Relaxed structures from a DFT study of Cl on N's site in GaAl7N8 (Cm)

They can include metastable forms and reference structures, such as a clean host or a free molecule. Learned potentials proposed many of the starting structures, and made any amorphous part.

A periodic cell (Al28ClGa4N31, charge -2), relaxed in r2SCAN:
64
Lattice="-5.0094 -6.2314 -5.3961 5.0094 -6.2314 5.3961 -5.0098 -6.2314 5.3975" pbc="T T T"
Al -5.009 -7.74 -2.67
Al -2.507 -9.38 -1.863
N -4.407 -9.348 -1.861
Al -2.278 -6.385 -1.723
N -4.179 -6.338 -1.749
Al -2.254 -3.029 -1.718
N -1.837 -9.348 -0.133
Al -5.003 -6.232 -0.059
Ga -0.026 -12.399 0.021
N -6.956 -9.29 -0.037
Ga -5.034 -9.297 -0.026
N -2.016 -12.356 0.054
N -2.002 -6.305 0.138
Ga -0.093 -6.294 0.126
N -1.921 -3.099 0.13
Al -0.048 -3.103 0.087
N -4.684 -10.978 0.826
Al -7.279 -10.927 0.796
N 0.628 -7.87 0.948
N -4.457 -7.729 0.916
Al -2.548 -4.695 0.93
N 0.586 -4.658 0.935
N 0.567 -1.558 0.934
Al -2.754 -10.675 1
Al -2.559 -7.995 1.024
N -6.937 -14.122 2.586
Al -5.082 -14.137 2.654
N -1.944 -13.957 2.743
Cl -1.158 -10.973 2.706
N -7.034 -10.931 2.721
Al -4.773 -10.943 2.736
Al 0.975 -10.922 2.699
Al 0.038 -7.84 2.73
Al -5.053 -7.74 2.684
N -1.916 -4.662 2.72
Al -0.022 -4.683 2.713
N -1.841 -7.777 2.767
Al -2.769 -9.434 3.348
N -4.402 -15.627 3.55
Al -2.521 -15.555 3.576
Al -2.793 -12.425 3.634
N 0.855 -9.276 3.613
Al -2.5 -6.251 3.581
N -4.402 -6.222 3.551
N 0.598 -6.231 3.577
Al 2.483 -6.185 3.613
N -4.744 -12.64 3.65
N -4.728 -9.271 3.674
N -2.025 -9.377 5.256
Ga -0.042 -9.364 5.313
N -1.907 -6.314 5.348
Al -0.036 -6.307 5.342
Al -4.959 -15.617 5.372
N -1.934 -12.48 5.359
N -4.161 -17.108 6.205
Al -2.532 -10.916 6.213
Al -2.552 -7.835 6.217
Al -2.504 -14.004 6.305
N 0.567 -10.937 6.286
N 0.586 -7.782 6.303
Al 2.475 -7.727 6.341
N -1.92 -10.922 8.031
N -1.907 -13.935 8.089
Al -0.024 -10.927 8.064

A periodic cell (Al28ClGa4N31, charge -2, atomic moments summing to 0.7 μB), relaxed in r2SCAN:
64
Lattice="-5.0094 -6.2314 -5.3961 5.0094 -6.2314 5.3961 -5.0098 -6.2314 5.3975" pbc="T T T"
Al -5.001 -7.747 -2.669
N -4.398 -9.353 -1.868
Al -2.507 -9.397 -1.825
Al -2.293 -6.36 -1.725
N -4.19 -6.326 -1.748
Al -2.244 -3.015 -1.721
Ga -5.049 -9.284 -0.056
Al -5.004 -6.238 -0.053
N -1.974 -12.413 -0.032
Ga -0.005 -12.417 0
N -1.908 -9.414 -0.033
N -6.97 -9.288 -0.048
N -1.981 -6.287 0.125
Ga -0.061 -6.271 0.102
N -1.931 -3.085 0.139
Al -0.062 -3.091 0.096
Al -7.275 -10.922 0.793
N -4.714 -10.945 0.794
N 0.596 -7.871 0.94
N -4.422 -7.753 0.916
Al -2.542 -4.682 0.934
N 0.583 -4.647 0.938
N 0.587 -1.557 0.941
Al -2.771 -10.909 1.012
Al -2.535 -7.925 0.978
N -6.923 -14.115 2.646
Al -5.062 -14.102 2.668
N -7.033 -10.924 2.72
Al -4.752 -10.916 2.715
Cl -1.151 -10.912 2.692
Al 0.981 -10.912 2.699
Al 0.013 -7.857 2.726
Al -5.063 -7.724 2.671
N -1.921 -4.681 2.726
Al -0.025 -4.683 2.712
N -1.907 -13.985 2.754
N -1.901 -7.851 2.754
Al -2.759 -12.367 3.534
Al -2.784 -9.463 3.525
N -4.396 -6.216 3.533
N -4.429 -15.616 3.567
Al -2.531 -15.558 3.574
N -4.695 -12.592 3.64
N 0.863 -9.265 3.615
Al -2.508 -6.276 3.577
N 0.577 -6.246 3.567
Al 2.475 -6.205 3.567
N -4.75 -9.239 3.676
N -1.924 -12.483 5.333
Ga -0.014 -9.357 5.329
N -1.986 -9.345 5.327
N -1.912 -6.319 5.349
Al -0.044 -6.304 5.343
Al -4.992 -15.636 5.394
N -4.162 -17.115 6.203
Al -2.534 -10.918 6.19
Al -2.527 -14.001 6.269
N 0.576 -10.944 6.291
Al -2.535 -7.823 6.269
N 0.582 -7.774 6.31
Al 2.47 -7.686 6.37
N -1.912 -13.94 8.041
N -1.927 -10.919 8.026
Al -0.031 -10.919 8.063

A periodic cell (Al28ClGa4N31, charge -4), relaxed in r2SCAN:
64
Lattice="-5.0094 -6.2314 -5.3961 5.0094 -6.2314 5.3961 -5.0098 -6.2314 5.3975" pbc="T T T"
Al -5.066 -7.678 -2.712
N -4.537 -9.283 -2.057
Al -7.44 -9.295 -1.814
Al -2.611 -9.417 -1.727
Al -2.335 -6.37 -1.707
N -4.232 -6.314 -1.746
Al -2.303 -3.001 -1.687
N -1.565 -9.182 -0.128
N -1.985 -12.357 0.03
Ga -4.766 -9.472 -0.034
N -6.874 -9.266 -0.049
Al -4.987 -6.243 -0.034
N -1.988 -6.277 0.137
Ga -0.071 -6.306 0.111
Al -0.047 -3.08 0.093
N -1.924 -3.064 0.153
Al -2.698 -10.573 0.638
Al -7.092 -10.944 0.843
N -4.433 -7.713 0.944
Al -2.545 -4.676 0.935
N 0.579 -4.663 0.914
N 0.551 -1.516 0.91
N -5.185 -11.126 1.022
Al -2.535 -7.974 0.975
N 0.723 -7.816 0.984
N -6.959 -14.122 2.64
Cl -1.159 -10.902 2.562
Al -5.089 -14.127 2.683
N -1.974 -13.862 2.738
Al 0.976 -10.895 2.701
N -1.89 -7.86 2.74
Al 0.011 -7.837 2.718
Al -5.055 -7.723 2.689
N -1.927 -4.69 2.709
Al -0.046 -4.674 2.684
Al -4.746 -10.935 2.769
N -7.123 -10.904 2.86
Al -2.771 -9.544 3.439
N -4.319 -15.609 3.523
N -4.416 -6.192 3.53
N 0.812 -9.246 3.63
Al -2.529 -6.291 3.554
N 0.543 -6.228 3.589
Al 2.442 -6.126 3.623
N -4.678 -12.637 3.657
Al -2.762 -12.338 3.706
N -4.7 -9.238 3.681
N -2.007 -9.368 5.312
Ga -0.051 -9.358 5.334
N -1.985 -6.397 5.294
Ga -4.984 -18.582 5.4
Al -4.763 -15.571 5.376
N -1.88 -12.467 5.401
Al -0.12 -6.341 5.365
N -4.043 -17.1 6.205
Al -2.537 -10.911 6.221
Al -2.409 -14.013 6.314
N 0.581 -10.926 6.287
Al -2.574 -7.842 6.26
N 0.581 -7.789 6.315
Al 2.463 -7.685 6.35
N -1.917 -10.889 8.034
N -1.907 -13.913 8.129
Al -0.02 -10.887 8.069

A periodic cell (Al28ClGa4N31, charge -4, atomic moments summing to 0.6 μB), relaxed in r2SCAN:
64
Lattice="-5.0094 -6.2314 -5.3961 5.0094 -6.2314 5.3961 -5.0098 -6.2314 5.3975" pbc="T T T"
Al -5.03 -7.736 -2.673
N -4.44 -9.321 -1.93
Al -2.535 -9.402 -1.769
Al -7.469 -9.311 -1.813
N -4.266 -6.325 -1.739
Al -2.366 -6.333 -1.712
Al -2.334 -3.011 -1.703
N -6.924 -9.254 -0.06
N -1.635 -9.236 -0.113
Ga -9.946 -12.398 -0.011
Al -5.005 -6.246 -0.035
Ga -4.8 -9.494 0.063
N -1.988 -6.275 0.13
Ga -0.066 -6.277 0.097
N -1.94 -3.055 0.142
Al -0.067 -3.078 0.08
Al -2.65 -10.745 0.689
Al -7.172 -10.924 0.863
Al -2.54 -7.954 0.95
N -4.433 -7.719 0.938
Al -2.54 -4.666 0.926
N 0.58 -4.642 0.928
N 0.58 -1.557 0.944
N 0.68 -7.815 0.974
N -5.337 -11.076 1.063
Cl -1.196 -10.916 2.566
N -6.936 -14.091 2.657
Al -5.065 -14.078 2.684
N -1.92 -13.941 2.735
Al -4.524 -10.929 2.68
Al 0.922 -10.893 2.706
N -1.9 -7.856 2.723
Al 0.004 -7.821 2.722
Al -5.064 -7.727 2.683
N -1.907 -4.679 2.703
Al -0.02 -4.663 2.711
N -7.239 -10.9 2.867
N -4.35 -15.6 3.517
Al -2.74 -9.432 3.549
Al -2.517 -6.277 3.543
N -4.393 -6.196 3.503
Al -2.715 -12.376 3.589
N 0.774 -9.229 3.631
N 0.55 -6.224 3.6
Al 2.46 -6.157 3.603
N -4.628 -12.599 3.666
N -4.682 -9.231 3.68
N -1.988 -9.355 5.345
N -2.002 -6.392 5.287
N 3.135 -6.198 5.345
Al -4.809 -15.574 5.366
N -1.905 -12.454 5.355
Ga -0.03 -9.339 5.35
Al -0.116 -6.286 5.399
N -4.102 -17.097 6.197
Al -2.538 -10.912 6.211
Al -2.448 -14.003 6.282
N 0.583 -10.928 6.281
Al -2.554 -7.829 6.279
N 0.579 -7.768 6.314
Al 2.467 -7.642 6.36
N -1.911 -10.899 8.023
N -1.917 -13.928 8.089
Al -0.014 -10.892 8.058

A periodic cell (Al28ClGa4N31, charge -3, atomic moments summing to 0.3 μB), relaxed in r2SCAN:
64
Lattice="-5.0094 -6.2314 -5.3961 5.0094 -6.2314 5.3961 -5.0098 -6.2314 5.3975" pbc="T T T"
Al -5.047 -7.709 -2.683
N -4.468 -9.303 -1.96
Al -2.551 -9.391 -1.778
Al -7.459 -9.308 -1.809
Al -2.347 -6.354 -1.713
N -4.24 -6.312 -1.746
Al -2.325 -3.001 -1.696
N -1.606 -9.195 -0.134
N -1.976 -12.373 0.022
Ga -4.805 -9.448 0.028
N -6.887 -9.262 -0.048
Al -4.995 -6.231 -0.034
N -1.975 -6.263 0.122
Ga -0.058 -6.287 0.111
N -1.924 -3.068 0.136
Al -0.051 -3.08 0.087
Al -2.666 -10.62 0.641
Al -7.115 -10.945 0.833
Al -2.534 -7.924 0.937
N -4.431 -7.701 0.946
Al -2.541 -4.669 0.932
N 0.588 -4.646 0.926
N 0.557 -1.539 0.935
N -5.204 -11.118 1.007
N 0.699 -7.819 0.977
N -6.939 -14.098 2.636
Cl -1.196 -10.915 2.567
Al -5.068 -14.105 2.677
N -1.957 -13.898 2.733
Al 0.962 -10.898 2.693
N -1.914 -7.877 2.716
Al 0.002 -7.838 2.715
Al -5.06 -7.715 2.692
N -1.913 -4.685 2.707
Al -0.028 -4.667 2.706
Al -4.784 -10.931 2.762
N -7.127 -10.902 2.85
N -4.334 -15.602 3.524
Al -2.763 -9.493 3.497
Al -2.531 -6.289 3.545
N -4.416 -6.194 3.537
N 0.794 -9.252 3.621
N 0.548 -6.233 3.588
Al 2.45 -6.149 3.615
N -4.638 -12.616 3.658
Al -2.738 -12.378 3.675
N -4.679 -9.239 3.675
N -2.006 -9.375 5.318
Ga -0.04 -9.357 5.339
N -1.992 -6.401 5.285
Ga -4.978 -18.604 5.408
Al -4.785 -15.573 5.368
N -1.897 -12.456 5.387
Al -0.124 -6.343 5.361
N -4.071 -17.1 6.204
Al -2.529 -10.911 6.242
Al -2.431 -14.011 6.307
N 0.583 -10.923 6.29
Al -2.569 -7.839 6.26
N 0.588 -7.784 6.31
Al 2.471 -7.699 6.344
N -1.91 -10.895 8.042
N -1.911 -13.921 8.117
Al -0.011 -10.892 8.07

A periodic cell (Al28ClGa4N31, charge -1, atomic moments summing to 0.3 μB), relaxed in r2SCAN:
64
Lattice="-5.0094 -6.2314 -5.3961 5.0094 -6.2314 5.3961 -5.0098 -6.2314 5.3975" pbc="T T T"
Al -5.012 -7.724 -2.675
N -4.411 -9.328 -1.869
Al -2.514 -9.359 -1.843
N -4.204 -6.308 -1.748
Al -2.315 -6.347 -1.738
Al -2.282 -3.007 -1.726
N -1.894 -9.345 -0.063
N -2.015 -12.368 0.031
Ga -0.02 -12.395 0.012
N -6.962 -9.274 -0.04
Ga -5.047 -9.274 -0.048
Al -4.992 -6.219 -0.039
N -1.971 -6.253 0.1
Ga -0.056 -6.249 0.09
N -1.916 -3.081 0.113
Al -0.043 -3.08 0.081
Al -7.305 -10.909 0.783
N -4.656 -10.945 0.81
Al -2.742 -10.767 0.927
N 0.605 -7.844 0.937
N -4.421 -7.737 0.924
Al -2.54 -4.663 0.93
N 0.593 -4.631 0.933
N 0.576 -1.54 0.937
Al -2.53 -7.87 0.961
N -6.922 -14.088 2.626
Al -5.062 -14.093 2.659
N -1.946 -13.93 2.739
N -7.03 -10.908 2.71
Al -4.804 -10.898 2.716
Cl -1.179 -10.933 2.674
Al 0.959 -10.901 2.692
N -1.905 -7.828 2.738
Al 0.009 -7.833 2.719
Al -5.056 -7.713 2.684
N -1.922 -4.656 2.72
Al -0.025 -4.665 2.707
Al -2.763 -9.438 3.489
N -4.423 -15.594 3.568
Al -2.533 -15.538 3.575
N -4.649 -12.577 3.616
N 0.832 -9.262 3.607
Al -2.512 -6.252 3.576
N -4.407 -6.202 3.55
N 0.574 -6.228 3.565
Al 2.467 -6.182 3.593
Al -2.738 -12.406 3.662
N -4.695 -9.242 3.664
N -2.003 -9.351 5.306
Ga -0.026 -9.347 5.33
N -1.909 -6.297 5.345
Al -0.04 -6.287 5.338
Al -4.98 -15.602 5.385
N -1.913 -12.465 5.383
N -4.179 -17.092 6.204
Al -2.524 -10.898 6.239
Al -2.52 -13.994 6.304
N 0.578 -10.922 6.298
Al -2.542 -7.806 6.25
N 0.59 -7.759 6.304
Al 2.477 -7.725 6.335
N -1.908 -13.927 8.079
N -1.923 -10.899 8.055
Al -0.025 -10.901 8.075

A periodic cell (Al28ClGa4N31, charge +1, atomic moments summing to 0.4 μB), relaxed in r2SCAN:
64
Lattice="-5.0094 -6.2314 -5.3961 5.0094 -6.2314 5.3961 -5.0098 -6.2314 5.3975" pbc="T T T"
Al -4.985 -7.787 -2.711
N -4.366 -9.342 -1.848
Al -2.481 -9.337 -1.843
N -4.348 -6.261 -1.785
Al -2.449 -6.277 -1.755
Al -2.447 -3.058 -1.785
N -6.915 -9.403 0.015
Ga -5.013 -9.324 -0.024
N -1.907 -9.337 -0.023
Al -4.982 -6.22 0.004
N -1.957 -6.224 0.038
Ga -0.024 -6.239 0.032
N -1.901 -3.11 0.001
Al -0.02 -3.115 0.028
Al -2.618 -10.91 0.585
Al -7.464 -10.933 0.854
N -4.423 -10.944 0.912
N 0.656 -10.883 0.876
N -4.384 -7.76 0.912
Al -2.504 -7.789 0.912
Al -2.504 -4.65 0.924
N 0.608 -4.64 0.921
N 0.627 -1.58 0.903
N 0.559 -7.838 0.957
N -1.844 -14.038 2.629
N -6.897 -14.016 2.699
Al -5.017 -14.043 2.696
N -6.993 -10.909 2.706
Al -5.049 -10.898 2.692
Cl -1.852 -10.947 2.729
Al 0.533 -10.909 2.701
Al -5.045 -7.761 2.66
N -1.913 -7.763 2.715
Al -0.009 -7.788 2.72
Al -0.011 -4.656 2.703
N -1.907 -4.627 2.715
Al 2.482 -6.251 3.517
N -4.388 -6.239 3.541
N -4.462 -15.613 3.579
Al -2.546 -15.528 3.631
N -4.471 -12.444 3.553
N -4.473 -9.328 3.593
N 0.664 -9.315 3.584
Al -2.496 -6.172 3.581
N 0.583 -6.223 3.591
Al -2.653 -9.072 3.752
Al -2.697 -12.954 3.881
N 3.052 -6.249 5.326
Al -4.998 -15.577 5.385
N -1.959 -9.319 5.423
Ga 0.002 -9.348 5.404
N -1.898 -6.256 5.38
Al -0.008 -6.258 5.383
Ga -5.009 -6.237 5.371
N -1.852 -12.42 5.451
Al -2.545 -14.049 6.222
Al -2.511 -10.899 6.302
N 0.621 -10.925 6.313
Al -2.502 -7.761 6.332
N 0.615 -7.757 6.318
Al 2.506 -7.788 6.285
N -1.914 -14.018 8.039
N -1.913 -10.908 8.088
Al -0.015 -10.921 8.079

A periodic cell (Al56ClGa8N63, charge +2), relaxed in r2SCAN:
128
Lattice="-10.0192 -6.2314 0.0014 10.0192 -6.2314 -0.0014 -0.0004 -6.2314 10.7936" pbc="T T T"
N -1.986 -6.227 0.002
Ga -0.023 -6.184 0
N 3.101 -6.228 0.003
Al 5.002 -6.22 0.001
Al -0.007 -3.162 0.009
N -1.922 -3.116 0.009
Al -2.519 -10.897 0.912
Cl 0.699 -10.887 0.919
Al 3.104 -10.911 0.907
Al -7.494 -7.796 0.907
N -4.397 -7.778 0.936
Al -2.524 -7.781 0.929
N 0.612 -7.791 0.924
Al 2.518 -7.778 0.906
Al 7.494 -7.802 0.929
N 5.621 -7.735 0.937
N -4.492 -4.705 0.924
Al -2.54 -4.668 0.912
Al 2.507 -4.679 0.912
N 5.623 -4.705 0.927
N 0.613 -4.645 0.938
N 0.617 -1.62 0.929
N -1.925 -10.9 2.719
N 3.169 -10.91 2.743
N -6.92 -7.782 2.702
Al -5.019 -7.788 2.712
N -1.899 -7.799 2.704
Al -0.006 -7.781 2.712
N 3.099 -7.789 2.7
Al 4.998 -7.786 2.713
N 8.118 -7.785 2.704
Al 10.01 -7.798 2.714
N -1.923 -4.669 2.697
Al -0.013 -4.672 2.709
N 3.105 -4.677 2.701
Al 5 -4.675 2.707
Al 5.076 -10.908 2.777
Al -0.117 -10.901 3.041
Al -2.524 -12.481 3.616
N 0.6 -12.477 3.628
Al 2.515 -12.466 3.608
Al -7.502 -9.351 3.603
N -4.432 -9.346 3.6
Al -2.547 -9.325 3.611
N 0.635 -9.332 3.585
Al 2.541 -9.344 3.611
N 5.618 -9.329 3.612
Al 7.516 -9.341 3.607
N -4.366 -6.251 3.578
Al -2.476 -6.237 3.612
N 0.586 -6.228 3.596
Al 2.493 -6.227 3.597
N 5.618 -6.231 3.563
N 0.618 -3.117 3.558
N -1.898 -12.461 5.4
Al 0.006 -12.484 5.438
N 3.057 -12.463 5.402
Ga 5.009 -12.466 5.409
N -6.913 -9.348 5.401
Al -5.011 -9.348 5.403
N -1.953 -9.348 5.396
Ga -0.003 -9.327 5.437
N 3.113 -9.348 5.405
Al 5.018 -9.344 5.409
N 8.068 -9.346 5.402
N -1.897 -6.232 5.407
Al 0.006 -6.226 5.397
N 3.05 -6.23 5.396
Ga 5 -6.228 5.403
Ga -0.002 -3.123 5.396
Al -2.505 -14.017 6.303
N 0.628 -14 6.314
Al 2.519 -14.026 6.302
Al -7.51 -10.901 6.304
N -4.394 -10.871 6.318
Al -2.505 -10.907 6.306
N 0.613 -10.937 6.321
Al 2.511 -10.902 6.306
N 5.624 -10.872 6.324
Al 7.516 -10.908 6.299
N -4.393 -7.823 6.32
Al -2.504 -7.785 6.303
Al 2.521 -7.791 6.3
N 5.626 -7.819 6.319
N 0.629 -7.748 6.311
N 0.616 -4.706 6.322
N -1.891 -14.022 8.098
Al 0.005 -13.999 8.059
N 3.113 -14.023 8.098
N -6.907 -10.901 8.104
Al -5.003 -10.904 8.09
N -1.892 -10.908 8.097
Al 0.004 -10.905 8.099
N 3.102 -10.902 8.101
Al 4.997 -10.904 8.094
N 8.117 -10.907 8.101
Al -5.011 -7.787 8.088
N -1.888 -7.777 8.099
Al 0.008 -7.808 8.057
N 3.113 -7.797 8.096
Al 5.009 -7.793 8.087
Al -0.01 -4.672 8.084
N -4.366 -9.344 8.934
N 0.637 -6.241 8.927
Al -2.523 -15.579 8.968
N 0.599 -15.563 8.966
Al 2.514 -15.575 8.981
Al -7.474 -12.468 8.984
N -4.402 -12.467 8.973
Al -2.506 -12.463 8.975
N 0.615 -12.465 8.964
Al 2.519 -12.463 8.993
N 5.586 -12.462 8.994
Al 7.471 -12.458 8.962
Al -2.475 -9.345 8.981
N 0.583 -9.343 9.004
Al 2.495 -9.348 8.989
N 5.618 -9.348 8.956
Al -0.114 -15.293 10.627
Ga -0.133 -6.548 10.605
Ga 5.067 -15.511 10.748
N -1.926 -15.567 10.789
N 3.1 -15.553 10.777
N -6.857 -12.499 10.776
Al -4.945 -12.523 10.757
N 8.035 -12.469 10.785
N 3.046 -9.353 10.792
Ga 4.995 -9.358 10.79

A periodic cell (Al56ClGa8N63), relaxed in r2SCAN:
128
Lattice="-10.0192 -6.2314 0.0014 10.0192 -6.2314 -0.0014 -0.0004 -6.2314 10.7936" pbc="T T T"
Al -2.41 -10.964 0.835
Al 3.313 -10.897 0.92
Al -7.538 -7.754 0.881
N -4.375 -7.782 0.926
Al -2.501 -7.795 0.906
N 0.587 -7.804 0.872
Al 2.522 -7.793 0.874
Al 7.492 -7.829 0.899
N -4.517 -4.714 0.914
Al -2.532 -4.681 0.89
Al 2.51 -4.673 0.887
N 5.662 -4.701 0.915
N 0.608 -4.619 0.907
N 0.589 -1.532 0.879
N 5.613 -7.765 0.956
Cl 1.206 -10.4 1.279
N -1.919 -10.907 2.704
Al -10.007 -7.765 2.656
N -6.909 -7.781 2.684
Al -5.009 -7.797 2.689
N -1.877 -7.811 2.687
Al 0.02 -7.794 2.689
N 3.093 -7.803 2.692
Al 4.993 -7.8 2.706
N 8.133 -7.786 2.683
N -1.925 -4.673 2.681
Al -0.001 -4.662 2.679
N 3.111 -4.681 2.684
Al 5.015 -4.68 2.671
N 3.3 -10.932 2.809
Al -4.864 -4.688 2.816
Al -0.098 -10.912 2.967
N 5.619 -6.238 3.547
N 0.616 -3.103 3.535
Al -2.518 -12.482 3.585
N 0.623 -12.471 3.623
Al 2.542 -12.465 3.599
N -4.427 -9.355 3.581
Al 2.537 -9.366 3.603
Al -7.502 -9.35 3.574
Al -2.536 -9.342 3.582
N 5.655 -9.321 3.619
Al 7.545 -9.328 3.592
N -4.32 -6.282 3.576
Al -2.442 -6.258 3.597
N 0.585 -6.223 3.581
Al 2.493 -6.232 3.577
N 0.614 -9.326 3.652
N -1.896 -12.472 5.38
Al 0.012 -12.483 5.42
N 3.064 -12.473 5.401
N -6.917 -9.356 5.38
Al -5.013 -9.359 5.376
N -1.967 -9.357 5.38
N 8.079 -9.352 5.386
N 3.119 -9.344 5.404
Al 5.023 -9.344 5.402
Ga -5.005 -6.244 5.395
N -1.885 -6.238 5.393
Al 0.019 -6.229 5.397
N 3.048 -6.236 5.381
Ga 4.999 -6.237 5.381
Ga 0.01 -3.123 5.38
Ga -0.015 -9.323 5.458
Al -2.493 -14.026 6.291
N 0.625 -14 6.31
Al 2.513 -14.036 6.29
Al -7.514 -10.908 6.297
N -4.393 -10.882 6.296
Al -2.501 -10.918 6.286
N 0.617 -10.945 6.317
Al 2.511 -10.903 6.295
N 5.631 -10.877 6.302
Al 7.528 -10.913 6.287
N -4.395 -7.838 6.293
Al -2.504 -7.796 6.278
Al 2.51 -7.791 6.303
N 5.634 -7.819 6.309
N 0.624 -7.745 6.328
N 0.616 -4.702 6.315
N -1.88 -14.032 8.079
Al 0.022 -14.023 8.079
N 3.107 -14.036 8.075
N -6.886 -10.912 8.085
Al -4.991 -10.918 8.072
N -1.877 -10.922 8.072
Al 0.019 -10.911 8.094
N 3.091 -10.896 8.087
Al 4.983 -10.904 8.072
N 8.108 -10.921 8.082
Al -5.023 -7.799 8.054
N -1.892 -7.798 8.052
Al 0.006 -7.779 8.099
N 3.116 -7.789 8.093
Al 5.005 -7.801 8.074
Al -0.002 -4.699 8.109
N -4.378 -12.478 8.95
N 0.63 -12.469 8.949
N 5.545 -12.472 8.932
Al 7.44 -12.499 8.916
N -4.336 -9.35 8.888
N 5.615 -9.354 8.936
N 0.636 -6.251 8.923
Al -2.521 -15.588 8.958
N 0.625 -15.581 8.962
Al 2.529 -15.592 8.974
Al -7.51 -12.46 8.998
Al -2.484 -12.473 8.958
Al 2.539 -12.469 8.99
Al -2.451 -9.351 8.954
N 0.582 -9.349 8.985
Al 2.491 -9.34 8.986
Al -0.111 -15.541 10.664
N 3.203 -15.534 10.724
Al -4.924 -12.557 10.727
N 7.815 -12.589 10.691
Ga -4.9 -9.249 10.699
Ga -0.208 -18.529 10.752
N -1.961 -15.545 10.759
N -6.813 -12.487 10.765
N -1.99 -12.457 10.779
N 3.129 -12.458 10.788
Al 5.076 -12.458 10.779
Ga -0.012 -12.433 10.781
N -1.931 -9.38 10.783
Ga 5.01 -9.373 10.789
Al -0.003 -9.31 10.787
N 3.05 -9.334 10.785

A periodic cell (Al56ClGa8N63, charge -2), relaxed in r2SCAN:
128
Lattice="-10.0192 -6.2314 0.0014 10.0192 -6.2314 -0.0014 -0.0004 -6.2314 10.7936" pbc="T T T"
Ga -0.159 -12.303 0.043
N -1.979 -6.224 0.005
Ga 0.01 -6.227 0.008
N 3.146 -6.225 0.006
Al 5.074 -6.213 0.014
N -1.916 -3.134 0.009
Al 0.016 -3.088 0.013
N 3.056 -3.114 0.003
Ga 5.028 -3.147 0.01
Al -0.213 -9.42 0.201
Al -2.354 -10.893 0.918
Al -7.514 -7.756 0.891
Al -2.515 -7.803 0.924
N 0.649 -7.775 0.881
Al 2.538 -7.815 0.884
Al 7.521 -7.795 0.924
Al -6.558 -4.67 0.923
N -4.477 -4.714 0.927
Al -2.501 -4.678 0.907
Al 2.516 -4.682 0.907
N 5.65 -4.7 0.94
N 0.616 -4.625 0.921
N 0.617 -1.566 0.902
N -4.386 -7.784 0.959
N 5.646 -7.744 0.983
Cl 1.448 -10.53 1.179
Al -0.237 -10.741 2.612
Al -0.017 -7.934 2.634
Al 0.027 -13.962 2.674
N -6.919 -7.769 2.703
Al -5.02 -7.784 2.719
N -1.92 -7.811 2.715
N 3.114 -7.818 2.704
Al 4.996 -7.813 2.726
N 8.141 -7.787 2.711
N -1.912 -4.675 2.701
Al 0.015 -4.682 2.698
N 3.109 -4.689 2.708
Al 5.034 -4.69 2.702
N -2.103 -10.937 2.834
N 3.381 -10.94 2.851
Al -4.814 -4.692 2.853
Al -2.547 -12.504 3.641
N 0.578 -12.388 3.56
Al 2.494 -12.428 3.584
Al 2.536 -9.395 3.592
Al -7.501 -9.348 3.591
N -4.473 -9.339 3.621
Al -2.578 -9.344 3.626
N 5.688 -9.319 3.641
Al 7.572 -9.328 3.611
N -4.298 -6.288 3.608
Al -2.422 -6.264 3.621
N 0.567 -6.259 3.585
Al 2.473 -6.259 3.58
N 5.582 -6.268 3.587
N 0.616 -3.102 3.558
N 0.658 -9.36 3.658
N -1.904 -12.483 5.418
Al 0.007 -12.452 5.366
N 3.046 -12.476 5.403
Ga -10.003 -9.35 5.411
N -6.931 -9.356 5.408
Al -5.03 -9.354 5.408
N 8.083 -9.356 5.41
N -1.972 -9.346 5.416
Ga -0.007 -9.348 5.421
N 3.131 -9.349 5.417
Al 5.026 -9.349 5.414
Ga -5.021 -6.244 5.403
N -1.879 -6.239 5.418
Al 0.028 -6.245 5.404
N 3.027 -6.238 5.399
Ga 4.976 -6.242 5.407
Al -2.486 -14.025 6.311
N 0.607 -13.982 6.329
Al 2.49 -14.03 6.308
Al -7.526 -10.91 6.324
N -4.399 -10.882 6.316
Al -2.5 -10.919 6.299
N 0.616 -10.948 6.326
Al 2.502 -10.905 6.299
N 5.633 -10.885 6.315
Al 7.534 -10.92 6.307
N -4.399 -7.83 6.318
Al -2.499 -7.791 6.309
N 0.617 -7.764 6.34
Al 2.497 -7.804 6.308
N 5.634 -7.824 6.323
N 0.607 -4.707 6.348
Al 0.023 -14.057 8.137
N -1.879 -14.029 8.085
N 3.097 -14.041 8.092
N -6.886 -10.907 8.109
Al -4.99 -10.912 8.094
N -1.868 -10.922 8.088
Al 0.029 -10.921 8.097
N 3.089 -10.907 8.095
Al 4.98 -10.912 8.082
N 8.103 -10.92 8.097
Al -5.028 -7.8 8.079
N -1.881 -7.785 8.082
Al 0.018 -7.773 8.115
N 3.111 -7.791 8.098
Al 4.998 -7.802 8.082
Al -0.002 -17.146 8.166
Al -2.539 -15.578 8.948
N -4.357 -12.48 8.95
N 5.585 -9.357 8.927
N -4.302 -9.349 8.886
Al 2.494 -15.593 9.027
Al -7.501 -12.46 9.023
Al -2.465 -12.48 8.971
N 0.63 -12.47 8.96
Al 2.533 -12.475 9.01
N 5.552 -12.474 8.957
Al 7.454 -12.484 8.963
N 0.588 -9.355 8.998
Al -2.424 -9.348 8.967
Al 2.499 -9.345 8.999
N 0.645 -6.249 8.954
N 0.588 -15.599 9.079
N -2.08 -15.504 10.707
N 3.301 -15.502 10.71
Al -4.88 -12.576 10.729
N 7.851 -12.548 10.73
Ga -4.835 -9.217 10.701
N -6.744 -12.518 10.756
